Relaxed surfaces of InGa3As4 (P-43m)

Miller indices refer to the conventional cell with roughly a = 5.9 Å. A slab's termination, or an adsorbate's site, needn't be the most stable one. Unless it was free, the lattice is the bulk crystal's, which may come from another functional.

A (100) slab (8 As, 6 Ga and 2 In atoms), relaxed in RPBE:
16
Lattice="5.9207 0 0 0 5.9207 0 0 0 26.1813" pbc="T T F"
Ga 2.96 0 8.387
As 4.502 1.756 8.484
As 1.419 4.165 8.484
In 0 0 10.067
Ga 2.96 2.96 10.164
As 1.519 1.529 11.667
As 4.402 4.392 11.667
Ga 2.96 0 13.081
Ga 0 2.96 13.101
As 4.392 1.519 14.514
As 1.529 4.402 14.514
Ga 2.96 2.96 16.017
In 0 0 16.114
As 1.756 1.419 17.697
As 4.165 4.502 17.697
Ga 0 2.96 17.794

A (100) slab with C added as an adsorbate (8 As, 1 C, 6 Ga and 2 In atoms), relaxed in RPBE with the first 11 atoms held:
17
Lattice="5.9207 0 0 0 5.9207 0 0 0 26.1813" pbc="T T F"
Ga 2.96 0 7.137
As 4.502 1.756 7.234
As 1.419 4.165 7.234
In 0 0 8.817
Ga 2.96 2.96 8.914
As 1.519 1.529 10.417
As 4.402 4.392 10.417
Ga 2.96 0 11.831
Ga 0 2.96 11.851
As 4.392 1.519 13.264
As 1.529 4.402 13.264
C 3.977 2.278 14.921
In 0.005 5.877 14.991
Ga 2.262 3.131 15.348
Ga 5.154 2.844 16.436
As 3.833 4.855 16.492
As 1.152 1.534 16.917

A (100) slab with C added as an adsorbate (8 As, 1 C, 6 Ga and 2 In atoms), relaxed in RPBE with the first 11 atoms held:
17
Lattice="5.9207 0 0 0 5.9207 0 0 0 26.1813" pbc="T T F"
Ga 2.96 0 7.137
As 4.502 1.756 7.234
As 1.419 4.165 7.234
In 0 0 8.817
Ga 2.96 2.96 8.914
As 1.519 1.529 10.417
As 4.402 4.392 10.417
Ga 2.96 0 11.831
Ga 0 2.96 11.851
As 4.392 1.519 13.264
As 1.529 4.402 13.264
Ga 2.927 2.929 14.553
In 5.756 5.779 15.095
C 2.499 2.56 16.432
As 1.153 1.461 17.148
As 3.487 4.049 17.082
Ga 0.738 4.08 17.631

A (100) slab (8 As, 6 Ga and 2 In atoms), relaxed in RPBE with the first 11 atoms held:
16
Lattice="5.9207 0 0 0 5.9207 0 0 0 26.1813" pbc="T T F"
Ga 2.96 0 7.137
As 4.502 1.756 7.234
As 1.419 4.165 7.234
In 0 0 8.817
Ga 2.96 2.96 8.914
As 1.519 1.529 10.417
As 4.402 4.392 10.417
Ga 2.96 0 11.831
Ga 0 2.96 11.851
As 4.392 1.519 13.264
As 1.529 4.402 13.264
Ga 2.982 2.973 14.746
In 0.027 0.025 14.895
As 2.147 0.99 16.38
As 3.823 4.912 16.394
Ga 1.724 3.482 17.434
